Relaxed structures from a DFT study of these cases:
- the reaction EtOH → OEt* + H* (by O-H scission; EtOH = ethanol) on bare Ru(0001)
- the reaction EtOH → C2H5O* + H* (by C-H scission; EtOH = ethanol) on bare Ru(0001)
- ethanol adsorbed on bare Ru(0001)

They can include metastable forms and reference structures, such as a clean host or a free molecule. Learned potentials proposed many of the starting structures, and made any amorphous part.

A slab (C2H6ORu64), relaxed in r2SCAN+rVV10 with the first 32 atoms held:
73
Lattice="10.788 0 0 -5.394 9.3427 0 0 0 25" pbc="T T F"
Ru 0 1.557 6
Ru 2.697 1.557 6
Ru 5.394 1.557 6
Ru 8.091 1.557 6
Ru -1.348 3.893 6
Ru 1.348 3.893 6
Ru 4.045 3.893 6
Ru 6.743 3.893 6
Ru -2.697 6.228 6
Ru 0 6.228 6
Ru 2.697 6.228 6
Ru 5.394 6.228 6
Ru -4.045 8.564 6
Ru -1.348 8.564 6
Ru 1.348 8.564 6
Ru 4.045 8.564 6
Ru 1.348 0.779 8.126
Ru 4.045 0.779 8.126
Ru 6.743 0.779 8.126
Ru 9.44 0.779 8.126
Ru 0 3.114 8.126
Ru 2.697 3.114 8.126
Ru 5.394 3.114 8.126
Ru 8.091 3.114 8.126
Ru -1.348 5.45 8.126
Ru 1.348 5.45 8.126
Ru 4.045 5.45 8.126
Ru 6.743 5.45 8.126
Ru -2.697 7.786 8.126
Ru 0 7.786 8.126
Ru 2.697 7.786 8.126
Ru 5.394 7.786 8.126
Ru 2.695 1.559 10.248
Ru 8.088 1.56 10.249
Ru -0.003 6.23 10.25
Ru 5.391 6.23 10.249
Ru -0.001 1.557 10.254
Ru 5.393 1.559 10.257
Ru -1.352 3.894 10.252
Ru 1.349 3.893 10.256
Ru 4.043 3.895 10.254
Ru 6.74 3.893 10.261
Ru -2.699 6.231 10.256
Ru 2.697 6.228 10.255
Ru -4.048 8.566 10.252
Ru -1.352 8.567 10.259
Ru 1.346 8.567 10.252
Ru 4.045 8.566 10.254
Ru 1.35 0.783 12.305
Ru 4.036 0.757 12.298
Ru 6.754 0.76 12.296
Ru 9.429 0.785 12.307
Ru -0.005 3.114 12.305
Ru 2.666 3.121 12.296
Ru 5.392 3.121 12.344
Ru 8.113 3.11 12.297
Ru 1.348 5.449 12.303
Ru -1.351 5.45 12.301
Ru 4.025 5.473 12.297
Ru 6.753 5.473 12.302
Ru -2.703 7.791 12.304
Ru -0.003 7.791 12.303
Ru 2.696 7.79 12.305
Ru 5.39 7.785 12.305
O 5.318 3 14.564
H 6.102 2.504 14.841
H 6.718 5.371 14.803
H 4.318 4.709 14.987
C 5.094 4.109 15.472
C 6.342 4.911 15.727
H 7.142 4.292 16.142
H 4.682 3.693 16.395
H 6.13 5.718 16.432

A slab (C2H6ORu64), relaxed in r2SCAN+rVV10 with the first 32 atoms held:
73
Lattice="10.788 0 0 -5.394 9.3427 0 0 0 25" pbc="T T F"
Ru 0 1.557 6
Ru 2.697 1.557 6
Ru 5.394 1.557 6
Ru 8.091 1.557 6
Ru -1.348 3.893 6
Ru 1.348 3.893 6
Ru 4.045 3.893 6
Ru 6.743 3.893 6
Ru -2.697 6.228 6
Ru 0 6.228 6
Ru 2.697 6.228 6
Ru 5.394 6.228 6
Ru -4.045 8.564 6
Ru -1.348 8.564 6
Ru 1.348 8.564 6
Ru 4.045 8.564 6
Ru 1.348 0.779 8.126
Ru 4.045 0.779 8.126
Ru 6.743 0.779 8.126
Ru 9.44 0.779 8.126
Ru 0 3.114 8.126
Ru 2.697 3.114 8.126
Ru 5.394 3.114 8.126
Ru 8.091 3.114 8.126
Ru -1.348 5.45 8.126
Ru 1.348 5.45 8.126
Ru 4.045 5.45 8.126
Ru 6.743 5.45 8.126
Ru -2.697 7.786 8.126
Ru 0 7.786 8.126
Ru 2.697 7.786 8.126
Ru 5.394 7.786 8.126
Ru 1.346 3.893 10.246
Ru 6.742 3.894 10.249
Ru -1.352 8.564 10.246
Ru 4.044 8.564 10.25
Ru -0.003 1.559 10.256
Ru 2.694 1.556 10.26
Ru 5.391 1.558 10.254
Ru 8.09 1.559 10.258
Ru -1.349 3.893 10.256
Ru 4.043 3.894 10.254
Ru -2.699 6.232 10.256
Ru -0.001 6.23 10.254
Ru 2.694 6.23 10.253
Ru 5.392 6.232 10.257
Ru -4.048 8.566 10.258
Ru 1.346 8.565 10.252
Ru 1.344 0.783 12.346
Ru 4.07 0.782 12.295
Ru 6.733 0.778 12.303
Ru 9.411 0.781 12.303
Ru -0.014 3.139 12.298
Ru 2.714 3.136 12.295
Ru 5.388 3.113 12.303
Ru 8.088 3.119 12.302
Ru 1.347 5.444 12.306
Ru -1.35 5.453 12.305
Ru 4.039 5.454 12.305
Ru 6.74 5.455 12.302
Ru -2.69 7.771 12.299
Ru -0.007 7.792 12.307
Ru 2.694 7.785 12.302
Ru 5.385 7.761 12.297
O 1.462 0.839 14.593
H 9.586 0.607 14.683
H 2.357 1.204 14.671
H 0.345 2.582 14.864
C 0.554 1.64 15.396
C 10.087 0.852 15.633
H 4.906 9.254 16.143
H 9.382 1.437 16.224
H 1.062 1.878 16.333

A slab (C2H6ORu64), relaxed in r2SCAN+rVV10 with the first 32 atoms held:
73
Lattice="10.788 0 0 -5.394 9.3427 0 0 0 25" pbc="T T F"
Ru 0 1.557 6
Ru 2.697 1.557 6
Ru 5.394 1.557 6
Ru 8.091 1.557 6
Ru -1.348 3.893 6
Ru 1.348 3.893 6
Ru 4.045 3.893 6
Ru 6.743 3.893 6
Ru -2.697 6.228 6
Ru 0 6.228 6
Ru 2.697 6.228 6
Ru 5.394 6.228 6
Ru -4.045 8.564 6
Ru -1.348 8.564 6
Ru 1.348 8.564 6
Ru 4.045 8.564 6
Ru 1.348 0.779 8.126
Ru 4.045 0.779 8.126
Ru 6.743 0.779 8.126
Ru 9.44 0.779 8.126
Ru 0 3.114 8.126
Ru 2.697 3.114 8.126
Ru 5.394 3.114 8.126
Ru 8.091 3.114 8.126
Ru -1.348 5.45 8.126
Ru 1.348 5.45 8.126
Ru 4.045 5.45 8.126
Ru 6.743 5.45 8.126
Ru -2.697 7.786 8.126
Ru 0 7.786 8.126
Ru 2.697 7.786 8.126
Ru 5.394 7.786 8.126
Ru 1.346 3.893 10.248
Ru 6.74 3.895 10.249
Ru -1.352 8.566 10.248
Ru 4.043 8.566 10.249
Ru -0.003 1.559 10.255
Ru 2.695 1.557 10.257
Ru 5.391 1.558 10.252
Ru 8.091 1.557 10.256
Ru -1.349 3.892 10.256
Ru 4.041 3.894 10.259
Ru -2.7 6.232 10.251
Ru 0 6.23 10.254
Ru 2.694 6.23 10.252
Ru 5.391 6.229 10.256
Ru -4.047 8.566 10.261
Ru 1.347 8.564 10.254
Ru 1.342 0.777 12.344
Ru 4.067 0.778 12.296
Ru 6.739 0.777 12.305
Ru 9.41 0.786 12.297
Ru -0.02 3.138 12.296
Ru 2.71 3.133 12.299
Ru 5.388 3.115 12.303
Ru 8.091 3.115 12.303
Ru 1.346 5.447 12.305
Ru -1.351 5.455 12.305
Ru 4.038 5.452 12.304
Ru 6.742 5.453 12.301
Ru -2.682 7.768 12.297
Ru -0.011 7.791 12.307
Ru 2.696 7.789 12.305
Ru 5.38 7.766 12.302
O 1.406 0.895 14.566
H 5.41 7.873 14.813
H 2.213 0.447 14.856
H 10.209 0.955 14.963
C 0.313 0.57 15.465
C 5.602 8.436 15.736
H -4.271 8.042 16.185
H 0.468 1.143 16.383
H 4.772 8.241 16.418

A slab (C2H6ORu64), relaxed in r2SCAN+rVV10 with the first 32 atoms held:
73
Lattice="10.788 0 0 -5.394 9.3427 0 0 0 25" pbc="T T F"
Ru 0 1.557 6
Ru 2.697 1.557 6
Ru 5.394 1.557 6
Ru 8.091 1.557 6
Ru -1.348 3.893 6
Ru 1.348 3.893 6
Ru 4.045 3.893 6
Ru 6.743 3.893 6
Ru -2.697 6.228 6
Ru 0 6.228 6
Ru 2.697 6.228 6
Ru 5.394 6.228 6
Ru -4.045 8.564 6
Ru -1.348 8.564 6
Ru 1.348 8.564 6
Ru 4.045 8.564 6
Ru 1.348 0.779 8.126
Ru 4.045 0.779 8.126
Ru 6.743 0.779 8.126
Ru 9.44 0.779 8.126
Ru 0 3.114 8.126
Ru 2.697 3.114 8.126
Ru 5.394 3.114 8.126
Ru 8.091 3.114 8.126
Ru -1.348 5.45 8.126
Ru 1.348 5.45 8.126
Ru 4.045 5.45 8.126
Ru 6.743 5.45 8.126
Ru -2.697 7.786 8.126
Ru 0 7.786 8.126
Ru 2.697 7.786 8.126
Ru 5.394 7.786 8.126
Ru 1.346 3.892 10.247
Ru 6.74 3.894 10.249
Ru -1.351 8.565 10.249
Ru 4.043 8.565 10.248
Ru -0.003 1.558 10.259
Ru 2.695 1.558 10.256
Ru 5.389 1.557 10.258
Ru 8.091 1.558 10.257
Ru -1.35 3.893 10.253
Ru 4.043 3.894 10.252
Ru -2.699 6.232 10.257
Ru -0.001 6.231 10.254
Ru 2.694 6.231 10.253
Ru 5.391 6.231 10.256
Ru -4.047 8.564 10.255
Ru 1.346 8.564 10.253
Ru 1.341 0.779 12.343
Ru 4.064 0.784 12.299
Ru 6.74 0.778 12.305
Ru 9.408 0.785 12.298
Ru -0.013 3.137 12.297
Ru 2.704 3.138 12.295
Ru 5.388 3.115 12.303
Ru 8.091 3.115 12.303
Ru 1.345 5.442 12.307
Ru -1.348 5.453 12.305
Ru 4.039 5.453 12.305
Ru 6.738 5.456 12.303
Ru -2.692 7.764 12.298
Ru -0.007 7.791 12.305
Ru 2.697 7.789 12.305
Ru 5.382 7.762 12.296
O 1.421 0.819 14.563
H 1.494 1.766 14.758
H 10.185 0.693 15.047
H 5.735 8.537 15.103
C 0.352 0.255 15.365
C 0.622 0.479 16.831
H 1.575 0.036 17.121
H 0.641 1.545 17.069
H 10.617 0.02 17.423

A slab (C2H6ORu64), relaxed in r2SCAN+rVV10 with the first 32 atoms held:
73
Lattice="10.788 0 0 -5.394 9.3427 0 0 0 25" pbc="T T F"
Ru 0 1.557 6
Ru 2.697 1.557 6
Ru 5.394 1.557 6
Ru 8.091 1.557 6
Ru -1.348 3.893 6
Ru 1.348 3.893 6
Ru 4.045 3.893 6
Ru 6.743 3.893 6
Ru -2.697 6.228 6
Ru 0 6.228 6
Ru 2.697 6.228 6
Ru 5.394 6.228 6
Ru -4.045 8.564 6
Ru -1.348 8.564 6
Ru 1.348 8.564 6
Ru 4.045 8.564 6
Ru 1.348 0.779 8.126
Ru 4.045 0.779 8.126
Ru 6.743 0.779 8.126
Ru 9.44 0.779 8.126
Ru 0 3.114 8.126
Ru 2.697 3.114 8.126
Ru 5.394 3.114 8.126
Ru 8.091 3.114 8.126
Ru -1.348 5.45 8.126
Ru 1.348 5.45 8.126
Ru 4.045 5.45 8.126
Ru 6.743 5.45 8.126
Ru -2.697 7.786 8.126
Ru 0 7.786 8.126
Ru 2.697 7.786 8.126
Ru 5.394 7.786 8.126
Ru -0.004 1.559 10.25
Ru 5.392 1.557 10.247
Ru -2.698 6.229 10.247
Ru 2.694 6.23 10.25
Ru 2.697 1.557 10.255
Ru 8.089 1.559 10.256
Ru -1.351 3.895 10.257
Ru 1.346 3.896 10.256
Ru 4.045 3.894 10.253
Ru 6.739 3.895 10.253
Ru -0.001 6.229 10.257
Ru 5.393 6.228 10.253
Ru -4.046 8.565 10.253
Ru -1.351 8.566 10.257
Ru 1.348 8.565 10.255
Ru 4.042 8.565 10.255
Ru 1.351 0.777 12.303
Ru 4.025 0.8 12.298
Ru 6.749 0.801 12.299
Ru 9.433 0.779 12.303
Ru -0.005 3.118 12.303
Ru 2.698 3.117 12.305
Ru 5.39 3.107 12.306
Ru 8.085 3.117 12.305
Ru -1.363 5.432 12.298
Ru 1.356 5.431 12.298
Ru 4.037 5.456 12.305
Ru 6.746 5.457 12.306
Ru -2.729 7.791 12.295
Ru -0.001 7.786 12.344
Ru 2.719 7.784 12.297
Ru 5.391 7.785 12.304
O -0.105 7.767 14.565
H -0.974 8.163 14.735
H 6.408 0.131 15.001
H 1.815 7.904 15.19
C 0.887 8.448 15.376
C 0.483 8.425 16.828
H -0.454 8.964 16.983
H 0.362 7.401 17.182
H 1.25 8.914 17.431

A slab (C2H6ORu64), relaxed in r2SCAN+rVV10 with the first 32 atoms held:
73
Lattice="10.788 0 0 -5.394 9.3427 0 0 0 25" pbc="T T F"
Ru 0 1.557 6
Ru 2.697 1.557 6
Ru 5.394 1.557 6
Ru 8.091 1.557 6
Ru -1.348 3.893 6
Ru 1.348 3.893 6
Ru 4.045 3.893 6
Ru 6.743 3.893 6
Ru -2.697 6.228 6
Ru 0 6.228 6
Ru 2.697 6.228 6
Ru 5.394 6.228 6
Ru -4.045 8.564 6
Ru -1.348 8.564 6
Ru 1.348 8.564 6
Ru 4.045 8.564 6
Ru 1.348 0.779 8.126
Ru 4.045 0.779 8.126
Ru 6.743 0.779 8.126
Ru 9.44 0.779 8.126
Ru 0 3.114 8.126
Ru 2.697 3.114 8.126
Ru 5.394 3.114 8.126
Ru 8.091 3.114 8.126
Ru -1.348 5.45 8.126
Ru 1.348 5.45 8.126
Ru 4.045 5.45 8.126
Ru 6.743 5.45 8.126
Ru -2.697 7.786 8.126
Ru 0 7.786 8.126
Ru 2.697 7.786 8.126
Ru 5.394 7.786 8.126
Ru 1.347 3.894 10.247
Ru 6.739 3.895 10.249
Ru -1.351 8.566 10.25
Ru 4.045 8.566 10.247
Ru -0.002 1.559 10.258
Ru 2.696 1.558 10.258
Ru 5.39 1.558 10.256
Ru 8.091 1.557 10.255
Ru -1.349 3.893 10.254
Ru 4.042 3.894 10.257
Ru -2.7 6.232 10.254
Ru 0 6.23 10.254
Ru 2.694 6.23 10.253
Ru 5.391 6.23 10.255
Ru -4.047 8.565 10.255
Ru 1.347 8.564 10.254
Ru 1.348 0.779 12.344
Ru 4.065 0.782 12.298
Ru 6.741 0.777 12.306
Ru 9.41 0.786 12.298
Ru -0.021 3.139 12.296
Ru 2.705 3.134 12.298
Ru 5.388 3.116 12.302
Ru 8.093 3.114 12.303
Ru 1.344 5.445 12.307
Ru -1.35 5.452 12.304
Ru 4.04 5.455 12.305
Ru 6.739 5.455 12.302
Ru -2.685 7.768 12.296
Ru -0.008 7.79 12.305
Ru 2.701 7.793 12.306
Ru 5.377 7.767 12.297
O 1.31 0.864 14.565
H 0.511 1.389 14.734
H 5.822 8.369 15.007
H -3.202 8.481 15.152
C -4.14 8.999 15.367
C 1.108 0.002 16.827
H 0.166 0.524 17.014
H 1.932 0.633 17.16
H -4.289 8.431 17.422

A slab (C2H6ORu64), relaxed in r2SCAN+rVV10 with the first 32 atoms held:
73
Lattice="10.788 0 0 -5.394 9.3427 0 0 0 25" pbc="T T F"
Ru 0 1.557 6
Ru 2.697 1.557 6
Ru 5.394 1.557 6
Ru 8.091 1.557 6
Ru -1.348 3.893 6
Ru 1.348 3.893 6
Ru 4.045 3.893 6
Ru 6.743 3.893 6
Ru -2.697 6.228 6
Ru 0 6.228 6
Ru 2.697 6.228 6
Ru 5.394 6.228 6
Ru -4.045 8.564 6
Ru -1.348 8.564 6
Ru 1.348 8.564 6
Ru 4.045 8.564 6
Ru 1.348 0.779 8.126
Ru 4.045 0.779 8.126
Ru 6.743 0.779 8.126
Ru 9.44 0.779 8.126
Ru 0 3.114 8.126
Ru 2.697 3.114 8.126
Ru 5.394 3.114 8.126
Ru 8.091 3.114 8.126
Ru -1.348 5.45 8.126
Ru 1.348 5.45 8.126
Ru 4.045 5.45 8.126
Ru 6.743 5.45 8.126
Ru -2.697 7.786 8.126
Ru 0 7.786 8.126
Ru 2.697 7.786 8.126
Ru 5.394 7.786 8.126
Ru 1.345 3.894 10.226
Ru 6.738 3.898 10.238
Ru 0.002 6.222 10.249
Ru 1.346 8.572 10.249
Ru -0.008 1.561 10.266
Ru 2.694 1.559 10.251
Ru 5.394 1.562 10.257
Ru 8.09 1.558 10.256
Ru -1.349 3.894 10.253
Ru 4.041 3.889 10.256
Ru -2.702 6.23 10.252
Ru 2.687 6.223 10.258
Ru 5.396 6.232 10.255
Ru -4.053 8.565 10.25
Ru -1.355 8.574 10.253
Ru 4.042 8.568 10.251
Ru 1.351 0.775 12.304
Ru 4.036 0.799 12.302
Ru 6.721 0.797 12.3
Ru 9.446 0.781 12.326
Ru 0.014 3.134 12.32
Ru 2.68 3.095 12.289
Ru 5.407 3.092 12.291
Ru 8.066 3.13 12.33
Ru 4.065 5.427 12.322
Ru -1.37 5.461 12.298
Ru 6.773 5.462 12.293
Ru -2.713 7.79 12.299
Ru -0.051 7.81 12.277
Ru 2.681 7.778 12.332
Ru 5.419 7.813 12.293
Ru 1.356 5.509 12.356
H -1.344 2.353 13.381
C 1.824 6.537 14.207
H 2.276 7.599 14.228
O 4.021 5.479 14.536
H 4.589 6.242 14.719
H 0.866 6.718 14.711
C 2.713 5.709 15.119
H 2.285 4.719 15.278
H 2.875 6.188 16.092

A slab (C2H6ORu64), relaxed in r2SCAN+rVV10 with the first 32 atoms held:
73
Lattice="10.788 0 0 -5.394 9.3427 0 0 0 25" pbc="T T F"
Ru 0 1.557 6
Ru 2.697 1.557 6
Ru 5.394 1.557 6
Ru 8.091 1.557 6
Ru -1.348 3.893 6
Ru 1.348 3.893 6
Ru 4.045 3.893 6
Ru 6.743 3.893 6
Ru -2.697 6.228 6
Ru 0 6.228 6
Ru 2.697 6.228 6
Ru 5.394 6.228 6
Ru -4.045 8.564 6
Ru -1.348 8.564 6
Ru 1.348 8.564 6
Ru 4.045 8.564 6
Ru 1.348 0.779 8.126
Ru 4.045 0.779 8.126
Ru 6.743 0.779 8.126
Ru 9.44 0.779 8.126
Ru 0 3.114 8.126
Ru 2.697 3.114 8.126
Ru 5.394 3.114 8.126
Ru 8.091 3.114 8.126
Ru -1.348 5.45 8.126
Ru 1.348 5.45 8.126
Ru 4.045 5.45 8.126
Ru 6.743 5.45 8.126
Ru -2.697 7.786 8.126
Ru 0 7.786 8.126
Ru 2.697 7.786 8.126
Ru 5.394 7.786 8.126
Ru -0.003 1.567 10.238
Ru 1.343 3.893 10.248
Ru 6.749 3.899 10.248
Ru -4.041 8.56 10.239
Ru -1.353 8.562 10.247
Ru 4.037 8.562 10.24
Ru 2.702 1.562 10.266
Ru 5.39 1.555 10.261
Ru 8.081 1.563 10.259
Ru -1.35 3.891 10.258
Ru 4.039 3.895 10.261
Ru -2.703 6.232 10.257
Ru -0.002 6.231 10.254
Ru 2.698 6.231 10.252
Ru 5.392 6.223 10.259
Ru 1.348 8.568 10.252
Ru 1.313 0.763 12.309
Ru 4.052 0.767 12.322
Ru 6.741 0.776 12.303
Ru 9.456 0.768 12.315
Ru 2.689 3.133 12.322
Ru 5.407 3.124 12.325
Ru 8.081 3.12 12.301
Ru -0.002 3.154 12.303
Ru 6.742 5.445 12.301
Ru -1.35 5.454 12.305
Ru 1.347 5.455 12.303
Ru 4.037 5.457 12.303
Ru -2.665 7.768 12.3
Ru 0 7.787 12.304
Ru 2.661 7.769 12.298
Ru 5.39 7.81 12.319
H 4.05 2.339 13.388
O 5.392 9.341 13.834
C 0.008 0.053 15.269
H -0.902 1.997 15.371
H 0.873 2.019 15.359
H 4.521 8.847 15.617
H -4.487 8.869 15.604
C -0.006 1.487 15.733
H 0.001 1.529 16.824
